Relaxed structures: amorphous SiO2/HfO2 with an oxide layer of 75% Dy and 25% Te

Each slab has the added oxide between SiO2 below and HfO2 above. Learned potentials melted, quenched and relaxed it. DFT then relaxed only its middle, for up to 12 steps.

A slab (Dy6Hf24O109Si24Te2), relaxed in r2SCAN:
165
Lattice="10.5 0 0 0 10.5 0 0 0 29" pbc="T T F"
O 4.412 6.795 5.011
O 7.144 5.593 5.112
O 6.762 8.245 5.151
O 9.366 8.758 5.159
O 7.743 0.365 5.345
O 1.712 7.989 5.341
O 1.966 5.513 5.547
Si 6.051 6.814 5.526
O 9.973 4.476 5.594
Si 2.872 6.86 5.732
Si 7.913 9.271 5.74
O 7.751 3.126 5.89
Si 8.308 4.665 5.916
O 5.55 1.588 6.021
Si 0.274 8.526 5.979
Si 7.18 1.645 6.22
Si 0.908 4.649 6.453
O 0.64 10.018 6.47
O 3.124 0.401 6.572
O 1.903 3.441 6.976
Si 4.538 0.977 7.139
O 5.881 6.712 7.138
O 10.245 7.582 7.179
O 8.402 5.485 7.313
O 3.268 7.054 7.309
Si 1.796 0.036 7.441
O 7.734 9.245 7.388
O 4.245 4.676 7.514
O 7.498 1.3 7.798
O 0.429 5.288 7.885
Si 4.544 6.226 7.896
Si 3.195 3.532 7.988
Si 9.655 6.299 7.964
O 5.365 10.351 7.989
O 4.045 2.17 8.097
O 1.057 1.199 8.336
Si 6.973 10.341 8.347
O 2.264 9.379 8.487
O 9.335 6.726 9.448
O 2.727 3.955 9.457
O 4.785 6.446 9.518
O 7.274 9.949 9.841
Si 0.65 1.158 9.957
Si 2.244 9.242 10.066
O 9.687 0.446 10.229
O 1.747 0.175 10.636
O 0.809 2.662 10.647
O 1.356 7.97 10.567
O 3.755 9.136 10.591
O 7.136 6.324 10.747
Si 1.974 3.842 10.86
Si 8.648 6.86 10.88
Si 8.475 10.013 10.927
Si 5.545 6.449 10.978
O 1.443 5.335 11.252
O 8.818 8.433 11.323
Si 1.595 6.879 11.78
O 5.027 5.221 11.909
O 9.4 5.814 11.877
O 5.491 7.835 11.903
O 3.061 3.418 12
Si 4.025 8.527 12.058
O 7.884 0.266 12.189
O 3.149 7.15 12.189
O 0.426 0.583 12.805
Si 4.155 4.228 12.912
O 0.775 7.268 13.095
O 8.383 3.737 13.155
Si 9.495 4.916 13.228
O 3.577 9.569 13.205
Dy 9.133 1.568 13.254
O 5.243 3.425 13.748
Hf 1.962 0.239 13.841
O 0.372 4.126 13.768
O 3.211 5.061 14.029
O 9.034 5.914 14.444
O 2.204 2.109 14.472
Dy 6.797 4.645 14.58
O 8.843 10.073 14.602
Dy 10.126 8.101 14.657
Si 0.961 3.023 14.91
Te 3.624 6.652 15.024
O 5.446 6.326 15.128
Te 7.065 9.536 15.078
O 10.145 2.096 15.217
O 0.984 9.861 15.271
O 7.789 7.997 15.851
O 7.183 0.394 16.345
O 1.259 3.853 16.275
O 7.776 3.972 16.308
Dy 9.933 5.199 16.391
O 0.421 7.165 16.39
Dy 9.782 0.425 16.672
O 3.078 6.28 16.772
O 8.671 5.637 18.04
O 0.601 1.793 18.083
O 8.533 1.878 18.052
Hf 1.748 7.466 18.052
O 3.06 9.107 18.061
O 0.565 9.361 18.075
O 8.531 9.389 18.055
O 3.136 1.931 18.16
O 5.971 2.143 18.22
O 6.02 5.446 18.152
Dy 7.253 7.413 18.178
O 5.847 9.194 18.186
Hf 1.834 3.559 18.326
Hf 7.288 3.79 18.254
O 0.843 5.436 18.305
Hf 7.118 0.358 18.546
Hf 2.062 0.269 18.663
O 3.467 4.038 19.402
O 3.427 7.071 19.396
Hf 4.504 8.928 19.631
Hf 9.764 2.031 19.73
Hf 4.601 2.114 19.678
Hf 4.774 5.578 19.71
Hf 9.84 5.673 19.707
Hf 9.766 9.124 19.702
O 8.727 3.831 19.764
O 8.708 7.383 19.862
O 3.474 0.243 20.042
O 0.736 7.426 19.961
O 8.621 0.346 20.076
O 0.784 3.587 20.083
O 5.899 7.345 20.147
O 0.711 0.318 20.205
O 5.92 0.399 20.179
O 5.932 3.785 20.194
O 4.802 2.067 21.828
O 10.056 2.066 21.804
O 4.801 5.566 21.827
O 10.054 5.564 21.804
O 4.801 9.066 21.828
O 10.054 9.065 21.804
O 2.084 2.059 22.014
O 7.329 2.068 22.012
O 2.083 5.561 22.011
O 7.328 5.566 22.013
O 2.083 9.062 22.014
O 7.326 9.067 22.015
Hf 0.969 0.31 22.292
Hf 6.213 0.317 22.309
Hf 0.969 3.81 22.29
Hf 6.213 3.816 22.31
Hf 0.968 7.311 22.29
Hf 6.213 7.315 22.31
Hf 3.549 2.06 23.411
Hf 8.806 2.065 23.392
Hf 3.548 5.56 23.409
Hf 8.806 5.564 23.392
Hf 3.549 9.06 23.411
Hf 8.805 9.065 23.392
O 2.401 0.31 23.832
O 4.844 0.314 23.784
O 7.658 0.318 23.827
O 10.096 0.315 23.76
O 2.401 3.81 23.827
O 4.844 3.814 23.786
O 7.659 3.817 23.828
O 10.099 3.812 23.76
O 2.401 7.31 23.828
O 4.844 7.312 23.785
O 7.659 7.315 23.826
O 10.098 7.316 23.759

A slab (Dy6Hf24O109Si24Te2), relaxed in r2SCAN:
165
Lattice="10.5 0 0 0 10.5 0 0 0 29" pbc="T T F"
O 4.008 6.889 5.043
O 0.987 2.714 5.181
O 1.86 5.415 5.169
O 1.375 8.033 5.226
O 0.278 0.039 5.373
O 5.607 4.732 5.413
O 6.736 7.254 5.427
Si 2.464 6.873 5.639
O 9.162 8.438 5.58
Si 5.41 6.345 5.737
O 5.872 1.86 5.764
Si 0.933 4.253 5.802
O 9.908 4.815 5.908
Si 0.179 8.973 5.88
Si 1.073 1.298 6.032
O 6.916 9.828 6.026
Si 6.163 3.413 6.23
O 7.766 3.491 6.249
Si 7.649 8.38 6.218
O 2.594 0.757 6.253
Si 6.219 0.589 6.761
Si 8.824 4.387 7.048
O 1.383 4.031 7.331
O 5.21 6.527 7.335
O 2.664 7.051 7.259
O 4.829 0.07 7.457
O 0.377 8.959 7.478
O 0.527 1.597 7.562
Si 3.307 0.58 7.708
O 5.564 3.476 7.731
O 8.032 5.595 7.728
O 7.77 8.082 7.829
O 7.292 1.156 7.873
Si 3.836 6.4 8.186
O 3.392 2.081 8.331
Si 0.557 3.048 8.31
O 9.531 3.603 8.288
O 3.46 4.846 8.309
Si 4.21 3.451 8.594
Si 8.198 6.826 8.738
O 2.446 10.055 8.671
Si 1.026 9.317 8.861
O 9.767 6.867 9.11
Si 7.466 1.096 9.485
O 3.822 7.069 9.649
O 0.224 10.403 9.725
O 1.067 2.943 9.833
O 1.309 8.141 9.937
O 8.846 1.856 9.974
O 7.284 6.714 10.04
O 6.078 1.288 10.186
O 4.465 3.507 10.187
O 8.077 10.164 10.245
O 1.242 5.508 10.279
Si 0.345 6.855 10.313
Si 9.48 0.482 10.615
Si 1.156 4.066 11.038
Si 3.938 7.396 11.252
O 3.973 9.029 11.351
Dy 2.147 0.026 11.503
Si 6.861 6.841 11.601
O 3.814 1.358 11.691
Si 3.998 3.007 11.668
O 5.257 6.562 11.701
O 10.131 7.07 11.711
Dy 5.759 10.324 11.7
O 2.453 3.622 11.875
O 10.226 0.596 12.016
O 10.327 4.135 11.983
O 7.06 8.375 12.127
O 2.814 6.914 12.347
O 7.605 5.79 12.572
O 4.952 3.544 12.817
O 7.919 2.193 12.866
Hf 9.616 5.881 13.239
Te 9.669 2.457 13.416
O 2.002 10.31 13.511
O 6.377 10.375 13.779
Si 2.49 6.681 13.95
O 0.959 6.171 14.115
Hf 7.149 8.455 14.239
Dy 5.516 5.021 14.305
O 9.247 4.178 14.395
O 5.807 7.214 14.471
O 8.96 7.281 14.487
Hf 6.917 1.585 14.79
O 3.402 5.631 14.778
O 2.601 8.093 14.842
Te 1.25 9.477 15.002
O 8.921 1.805 15.194
O 6.109 3.208 15.494
O 1.029 3.526 15.934
O 8.085 9.008 15.967
O 1.887 0.225 16.186
Hf 9.591 3.49 16.414
O 7.519 5.981 16.45
O 6.612 0.722 16.52
Hf 9.154 7.298 16.606
Dy 1.886 5.593 16.735
O 0.677 7.729 16.983
Hf 1.92 2.132 17.236
O 10.085 5.328 17.373
O 10.217 1.936 17.456
O 3.871 1.502 17.691
O 7.959 3.741 17.807
Si 7.068 5.188 17.783
Hf 7.397 9.712 17.753
Dy 5.981 2.339 17.933
O 5.535 4.669 17.886
O 5.931 8.562 17.858
O 2.66 3.931 17.951
O 9.059 8.488 18.22
O 2.914 6.454 18.472
O 7.847 0.944 18.824
Hf 0.663 8.408 18.996
O 1.558 1.528 19.077
O 7.717 5.93 19.065
O 2.395 9.423 19.102
Dy 4.283 8.195 19.172
Hf 3.986 4.867 19.339
Hf 9.738 1.339 19.355
Hf 9.434 5.068 19.45
Hf 3.442 0.908 19.557
O 4.745 2.891 19.805
O 10.119 3.238 19.907
O 0.124 6.597 19.856
O 10.39 10.04 19.883
O 4.984 10.204 19.903
O 5.087 6.379 19.987
O 9.07 4.823 21.55
O 9.066 8.332 21.55
O 3.816 1.318 21.564
O 9.067 1.321 21.553
O 3.816 4.817 21.564
O 3.813 8.325 21.565
O 1.098 1.322 21.756
O 6.345 1.319 21.758
O 1.099 4.819 21.752
O 6.345 4.822 21.75
O 1.096 8.323 21.757
O 6.342 8.322 21.751
Hf 5.231 3.07 22.044
Hf 10.484 3.07 22.035
Hf 5.23 6.571 22.045
Hf 10.486 6.571 22.033
Hf 5.228 10.071 22.047
Hf 10.482 10.074 22.038
Hf 7.822 1.32 23.14
Hf 2.567 4.816 23.148
Hf 7.821 4.822 23.135
Hf 7.819 8.322 23.136
Hf 2.568 1.318 23.15
Hf 2.566 8.32 23.151
O 3.864 3.066 23.52
O 9.115 3.072 23.506
O 3.865 6.569 23.52
O 9.117 6.574 23.503
O 3.864 10.07 23.526
O 9.116 10.074 23.513
O 1.42 3.071 23.571
O 6.675 3.074 23.566
O 1.423 6.568 23.566
O 6.676 6.573 23.564
O 1.42 10.072 23.571
O 6.674 10.069 23.569

A slab (Dy6Hf24O109Si24Te2), relaxed in r2SCAN:
165
Lattice="10.5 0 0 0 10.5 0 0 0 30" pbc="T T F"
O 7.545 0.778 5.465
O 10.329 0.141 5.581
O 1.851 8.677 5.692
O 4.796 1.503 5.808
O 2.401 5.958 5.91
O 2.276 0.732 5.958
O 6.737 3.185 5.976
Si 8.825 0.057 6.193
Si 6.364 1.635 6.221
O 4.416 7.71 6.194
O 8.548 8.969 6.188
Si 2.773 7.508 6.346
Si 1.202 10.078 6.286
O 6.147 5.694 6.388
O 2.776 3.269 6.468
Si 3.366 1.736 6.575
O 0.393 4.509 6.924
Si 2.027 4.667 6.878
Si 6.69 4.343 7.089
O 9.346 6.672 7.129
Si 5.548 6.995 7.15
Si 8.456 7.984 7.454
O 8.212 4.478 7.632
O 8.913 0.657 7.725
Si 9.656 5.201 7.74
O 6.854 7.806 7.662
O 6.475 1.238 7.804
O 2.497 7.604 7.945
O 0.888 9.844 7.876
O 3.584 1.217 8.091
O 5.593 3.934 8.231
O 2.55 5.073 8.366
O 4.798 6.534 8.51
Si 7.773 1.135 8.787
O 9.142 8.653 8.758
Si 3.217 6.475 8.856
Si 0.05 9.358 9.178
O 10.115 5.268 9.287
Si 4.102 1.084 9.606
O 8.167 2.361 9.746
O 7.42 10.357 9.728
Si 5.406 3.884 9.847
O 4.848 10.181 9.834
O 5.049 2.312 10.116
O 0.908 8.357 10.069
O 10.316 0.118 10.171
O 2.847 6.817 10.4
O 6.828 4.332 10.539
O 2.814 1.032 10.583
O 4.404 4.838 10.611
Si 6.207 9.745 10.627
Si 10.483 4.915 10.814
O 1.391 4.098 10.978
O 6.077 8.193 10.965
Si 7.914 3.274 11.088
Si 1.498 7.419 11.194
O 9.254 4.094 11.484
O 0.359 6.317 11.565
Si 10.23 0.263 11.784
Dy 4.748 6.69 11.786
O 6.38 0.12 12.011
O 8.93 1.202 12.051
Si 2.601 1.239 12.164
O 1.008 1.073 12.388
O 7.056 2.646 12.425
Si 2.16 4.14 12.413
O 3.095 2.78 12.526
O 2.227 8.009 12.474
O 10.029 9.391 12.592
Si 7.47 1.044 12.77
O 3.194 5.239 13.018
O 3.459 0.357 13.177
O 0.998 4.077 13.548
O 5.924 5.648 13.53
Dy 5.019 3.709 13.712
O 4.95 7.956 13.78
Dy 3.131 9.001 14.055
O 7.637 0.437 14.235
Dy 8.869 9.143 14.334
Si 5.965 6.933 14.569
O 7.478 7.504 14.702
Hf 1.741 4.646 15.257
O 10.065 7.335 15.318
O 6.197 2.996 15.403
O 3.594 3.885 15.429
O 10.027 4.66 15.899
O 5.402 6.628 16.045
O 1.944 6.408 16.141
O 10.15 9.71 16.088
O 2.723 8.82 16.236
Te 8.978 6.203 16.335
O 1.485 3.023 16.532
O 3.768 1.011 16.85
O 8.791 1.753 16.767
Hf 0.929 8.169 16.829
Te 5.026 10.161 16.76
Hf 6.883 2.613 17.098
Hf 3.477 2.97 17.282
Hf 10.144 3.146 17.378
Dy 3.796 6.924 17.379
O 6.356 0.702 17.553
Hf 9.524 0.097 17.759
O 10.12 6.672 17.807
O 3.372 4.911 18.028
O 8.248 3.969 18.142
O 5.381 3.369 18.2
O 4.607 9.069 18.255
O 0.703 9.609 18.338
O 8.253 9.301 18.433
O 0.646 4.208 18.723
O 10.44 1.67 18.782
O 1.889 7.437 18.93
O 3.132 2.677 19.331
O 7.645 6.658 19.547
Hf 0.814 5.872 19.72
O 4.515 6.649 19.674
Hf 4.273 4.486 19.77
Hf 7.93 4.827 19.955
Dy 1.226 2.698 20.232
Hf 4.538 8.529 20.241
Hf 8.201 8.453 20.201
Hf 0.952 8.919 20.188
O 10.134 7.378 20.382
O 6.137 4.514 20.694
O 9.776 4.693 20.737
O 2.421 4.852 20.697
O 6.311 9.294 20.655
O 2.813 9.592 20.699
O 9.737 9.887 20.719
O 0.98 3.289 22.376
O 4.481 3.289 22.373
O 7.983 3.291 22.372
O 0.973 8.541 22.369
O 4.482 8.539 22.369
O 7.992 8.541 22.369
O 0.98 0.568 22.563
O 4.481 0.565 22.564
O 7.983 0.568 22.56
O 0.978 5.815 22.565
O 4.479 5.814 22.566
O 7.98 5.817 22.561
Hf 2.727 4.7 22.859
Hf 6.231 4.701 22.855
Hf 9.728 4.698 22.856
Hf 9.731 9.949 22.854
Hf 2.728 9.954 22.852
Hf 6.234 9.952 22.85
Hf 0.98 2.034 23.958
Hf 4.481 2.036 23.955
Hf 7.983 2.034 23.954
Hf 0.977 7.288 23.953
Hf 4.48 7.287 23.952
Hf 7.982 7.287 23.951
O 2.73 3.329 24.331
O 6.232 3.329 24.326
O 9.726 3.327 24.33
O 2.726 8.58 24.32
O 6.233 8.579 24.32
O 9.731 8.578 24.331
O 2.73 0.888 24.379
O 6.232 0.887 24.378
O 9.73 0.884 24.381
O 2.729 6.14 24.381
O 6.231 6.139 24.379
O 9.727 6.135 24.381

A slab (Dy6Hf24O109Si24Te2), relaxed in r2SCAN:
165
Lattice="10.5 0 0 0 10.5 0 0 0 29" pbc="T T F"
O 3.939 5.173 5.087
O 6.318 6.711 5.064
O 8.316 8.392 5.243
O 1.421 1.264 5.318
O 9.181 1.003 5.384
O 1.202 4.577 5.382
O 3.978 0.631 5.519
O 0.269 9.429 5.519
O 8.992 4.563 5.581
O 10.44 6.802 5.59
O 5.67 9.144 5.551
O 6.534 1.057 5.743
Si 5.37 5.598 5.756
Si 6.825 8.054 5.825
Si 0.126 0.5 5.902
O 6.305 4.277 5.912
Si 9.786 8.22 5.949
Si 2.709 4.539 5.975
Si 10.389 5.257 6.063
Si 5.329 0.082 6.193
Si 2.78 1.459 6.187
O 3.137 3.019 6.272
Si 7.97 1.132 6.466
Si 7.769 4.099 6.571
O 8.038 2.604 7.101
O 4.993 6.322 7.156
O 2.613 5.385 7.359
O 0.086 0.824 7.514
O 7.034 8.044 7.454
O 9.595 8.329 7.564
O 8.042 10.459 7.577
O 2.591 0.856 7.688
O 10.423 5.112 7.698
O 5.168 0.045 7.816
O 7.86 4.992 7.92
Si 8.206 8.943 8.143
Si 3.793 6.082 8.2
Si 1.27 0.757 8.615
Si 9.235 4.966 8.79
O 3.268 7.54 8.777
O 1.467 9.675 9.08
Si 4.884 0.439 9.37
O 4.352 5.187 9.433
O 4.035 1.824 9.704
O 9.607 3.708 9.728
Si 2.705 8.784 9.672
O 8.225 8.892 9.729
O 1.126 6.222 9.798
O 1.349 1.64 9.945
O 8.74 6.12 9.853
O 3.993 9.742 9.97
O 6.294 0.582 10.14
Si 2.725 2.288 10.532
O 2.45 3.866 10.46
Si 4.681 5.25 11.019
O 6.148 5.909 11.038
O 8.391 1.919 11.072
Si 7.756 5.954 11.131
O 2.246 8.41 11.181
Si 9.169 3.308 11.253
Te 1.52 5.357 11.293
Si 8.589 8.753 11.287
Si 7.187 0.895 11.472
O 10.156 8.728 11.607
O 8.234 4.56 11.844
O 3.468 6.069 11.793
O 7.991 7.362 11.916
O 4.772 3.903 11.968
O 7.882 10.004 12.008
O 2.982 1.942 12.143
O 10.457 3.256 12.213
Si 1.113 8.625 12.312
O 6.359 1.507 12.661
Si 3.794 3.152 13.036
O 1.188 7.232 13.2
O 1.367 9.906 13.228
O 2.583 4.086 13.618
Dy 2.994 0.499 14.06
Dy 2.986 6.244 14.208
O 4.397 2.34 14.267
Dy 0.363 3.279 14.294
Te 9.469 6.925 14.428
O 9.249 1.922 14.525
Dy 6.766 2.05 14.645
O 4.759 10.008 14.665
O 10.304 5.317 14.815
O 5.027 6.722 14.936
O 6.621 4.102 15.282
O 10.357 8.2 15.539
O 2.767 8.028 15.644
Dy 9.871 0.321 15.734
O 1.543 1.119 15.67
O 8.07 6.78 15.755
Hf 4.734 8.578 15.903
O 7.537 0.647 16.167
O 2.22 5.445 16.206
Hf 6.325 5.72 16.171
Hf 1.323 7.375 16.89
O 6.369 8.193 16.99
O 9.704 1.919 17.491
O 4.672 5.753 17.554
O 9.982 6.542 17.597
O 4.142 9.637 17.563
Dy 2.57 0.63 17.703
O 3.628 2.662 17.792
O 8.948 9.603 17.821
Hf 2.961 4.65 17.884
Hf 8.12 7.65 17.915
O 1.206 9.152 17.871
Hf 7.811 1.191 18.004
O 7.176 5.814 18.141
O 6.643 2.804 18.167
O 1.912 6.406 18.64
O 1.234 3.973 18.8
O 6.39 0.508 19.226
Hf 5.068 2.37 19.238
O 1.137 0.856 19.295
Hf 10.45 2.498 19.265
Hf 0.099 5.779 19.315
Hf 5.231 9.393 19.268
Hf 10.36 9.683 19.279
Hf 5.552 6.206 19.35
O 6.746 7.949 19.494
O 3.941 0.669 19.744
O 4.304 4.332 19.726
O 9.533 7.731 19.741
O 9.118 0.833 19.793
O 9.353 4.213 19.791
O 4.18 7.671 19.775
O 5.242 2.483 21.419
O 10.492 2.483 21.417
O 5.243 5.988 21.419
O 10.493 5.992 21.415
O 5.243 9.489 21.419
O 10.494 9.49 21.416
O 2.715 2.493 21.612
O 7.964 2.494 21.612
O 2.715 5.992 21.613
O 7.964 5.992 21.611
O 2.715 9.492 21.612
O 7.966 9.491 21.612
Hf 3.831 0.742 21.902
Hf 9.081 0.742 21.9
Hf 3.829 4.243 21.905
Hf 9.078 4.244 21.901
Hf 3.83 7.743 21.902
Hf 9.081 7.742 21.9
Hf 1.245 2.489 23.001
Hf 6.495 2.49 23.003
Hf 1.244 5.991 23.001
Hf 6.495 5.991 23.003
Hf 1.244 9.491 23.001
Hf 6.496 9.49 23.002
O 2.392 0.741 23.425
O 5.202 0.743 23.375
O 7.643 0.741 23.425
O 10.451 0.742 23.373
O 2.392 4.241 23.429
O 5.202 4.241 23.376
O 7.643 4.243 23.428
O 10.452 4.243 23.371
O 2.392 7.741 23.426
O 5.202 7.745 23.375
O 7.644 7.74 23.427
O 10.451 7.743 23.373

A slab (Dy6Hf24O109Si24Te2), relaxed in r2SCAN:
165
Lattice="10.5 0 0 0 10.5 0 0 0 30" pbc="T T F"
O 1.486 5.811 5.432
O 1.448 0.438 5.726
O 2.027 2.975 5.688
O 0.643 8.482 5.788
O 9.312 0.175 6.107
O 3.98 1.221 6.103
Si 1.259 4.335 6.145
O 10.128 4.132 6.185
O 6.756 0.891 6.269
Si 1.515 7.2 6.341
O 5.111 9.277 6.35
Si 0.287 9.986 6.348
Si 2.407 1.551 6.422
O 3.102 7.544 6.555
Si 5.26 0.381 6.674
Si 8.188 0.898 7.081
Si 4.492 8.036 7.233
O 8.543 2.497 7.408
Si 9.067 4.085 7.44
O 7.865 5.227 7.362
O 5.612 6.841 7.428
O 1.867 4.511 7.648
O 0.76 6.857 7.747
O 0.387 9.993 7.971
O 2.063 1.444 8.052
Si 6.961 6.324 8.227
O 5.217 0.581 8.275
O 8.077 10.421 8.426
Si 0.943 5.465 8.568
O 10.018 4.666 8.691
O 7.754 7.709 8.66
O 4.125 8.691 8.69
Si 0.948 0.635 8.972
O 10.266 1.685 9.373
Si 7.749 9.155 9.415
Si 4.861 9.972 9.383
O 6.534 5.498 9.565
O 8.129 3.406 9.928
O 1.59 5.794 10.014
O 6.255 9.4 9.995
O 1.497 10.379 10.252
Si 9.311 2.406 10.446
O 4.07 0.06 10.641
Si 7.271 4.564 10.675
O 8.71 8.992 10.72
O 4.153 6.458 10.793
Si 2.712 5.938 11.203
Si 2.629 0.205 11.348
O 8.489 1.332 11.325
O 10.27 3.238 11.449
O 8.216 5.699 11.422
O 2.422 1.754 11.73
O 2.851 4.406 11.796
O 6.292 4.129 11.853
Dy 5.695 6.674 12.225
Si 8.543 8.737 12.331
O 2.214 6.983 12.393
O 2.427 9.657 12.532
Si 2.668 3.067 12.634
O 9.403 7.432 12.837
O 7.011 8.479 12.762
Si 8.414 1.052 12.911
Si 8.719 5.958 12.952
Si 10.335 3.353 13.053
O 9.043 10.073 13.124
Si 2.882 8.256 13.222
O 4.506 8.189 13.313
O 9.81 4.841 13.419
O 6.946 1.256 13.529
O 3.917 2.673 13.61
O 1.34 3.255 13.567
O 9.421 2.138 13.683
O 4.742 5.435 13.827
Dy 6.227 3.537 14.046
O 7.495 5.752 13.991
Dy 5.956 9.801 14.473
O 3.909 0.202 14.839
O 2.373 8.163 14.757
Si 3.781 1.781 15.054
Te 0.761 6.454 15.22
Te 4.38 6.098 15.534
O 5.177 2.322 15.688
O 7.777 3.347 15.651
O 2.72 5.198 15.652
O 9.521 7.213 15.717
O 2.467 2.237 15.805
O 7.613 10.114 15.879
O 0.128 4.871 16.158
O 5.735 4.947 16.181
Dy 8.824 1.405 16.286
Dy 8.222 5.303 16.322
O 0.237 10.282 16.32
O 5.228 9.155 16.564
Dy 3.001 9.236 16.744
O 1.265 7.314 16.842
Hf 1.759 3.731 16.954
Hf 9.942 8.666 17.227
O 0.259 2.437 17.354
Hf 5.85 3.103 17.489
O 7.033 1.502 17.624
O 3.74 3.676 17.785
O 8.028 8.206 17.821
Hf 6.653 9.826 17.77
O 2.894 0.605 18.179
Hf 0.887 0.664 18.169
O 7.332 4.439 18.194
O 9.158 0.087 18.26
O 3.423 7.672 18.372
O 1.123 9.102 18.436
O 1.768 4.987 18.604
Hf 1.547 6.98 18.974
O 10.026 7.268 19.02
O 5.507 0.197 19.202
O 6.225 8.198 19.447
O 5.37 3.091 19.526
Hf 3.549 4.321 19.749
Hf 8.221 7.796 19.849
Hf 3.883 0.756 19.998
O 0.361 1.224 19.958
O 5.162 5.647 19.986
Hf 8.977 0.961 20.142
Hf 6.848 4.351 20.135
Hf 4.46 7.661 20.114
O 2.943 2.582 20.535
O 2.73 6.279 20.54
O 7.966 2.647 20.56
O 7.876 6.019 20.609
O 3.268 9.444 20.567
O 8.222 9.646 20.604
O 4.136 0.823 22.237
O 9.383 0.832 22.225
O 4.14 4.325 22.234
O 9.385 4.33 22.228
O 4.14 7.817 22.24
O 9.387 7.827 22.229
O 1.609 0.818 22.421
O 6.855 0.833 22.428
O 1.61 4.317 22.422
O 6.858 4.335 22.433
O 1.614 7.816 22.428
O 6.858 7.829 22.432
Hf 2.726 2.569 22.714
Hf 7.971 2.582 22.713
Hf 2.728 6.066 22.718
Hf 7.973 6.081 22.718
Hf 2.726 9.569 22.719
Hf 7.971 9.582 22.712
Hf 0.136 0.82 23.809
Hf 5.387 0.828 23.822
Hf 0.137 4.318 23.812
Hf 5.387 4.328 23.824
Hf 0.138 7.818 23.813
Hf 5.389 7.825 23.826
O 1.285 2.566 24.235
O 4.093 2.577 24.191
O 6.536 2.579 24.244
O 9.344 2.578 24.185
O 1.282 6.065 24.236
O 4.09 6.069 24.199
O 9.341 6.076 24.191
O 1.281 9.568 24.236
O 4.09 9.575 24.198
O 6.533 9.579 24.241
O 9.34 9.581 24.183
O 6.535 6.081 24.25
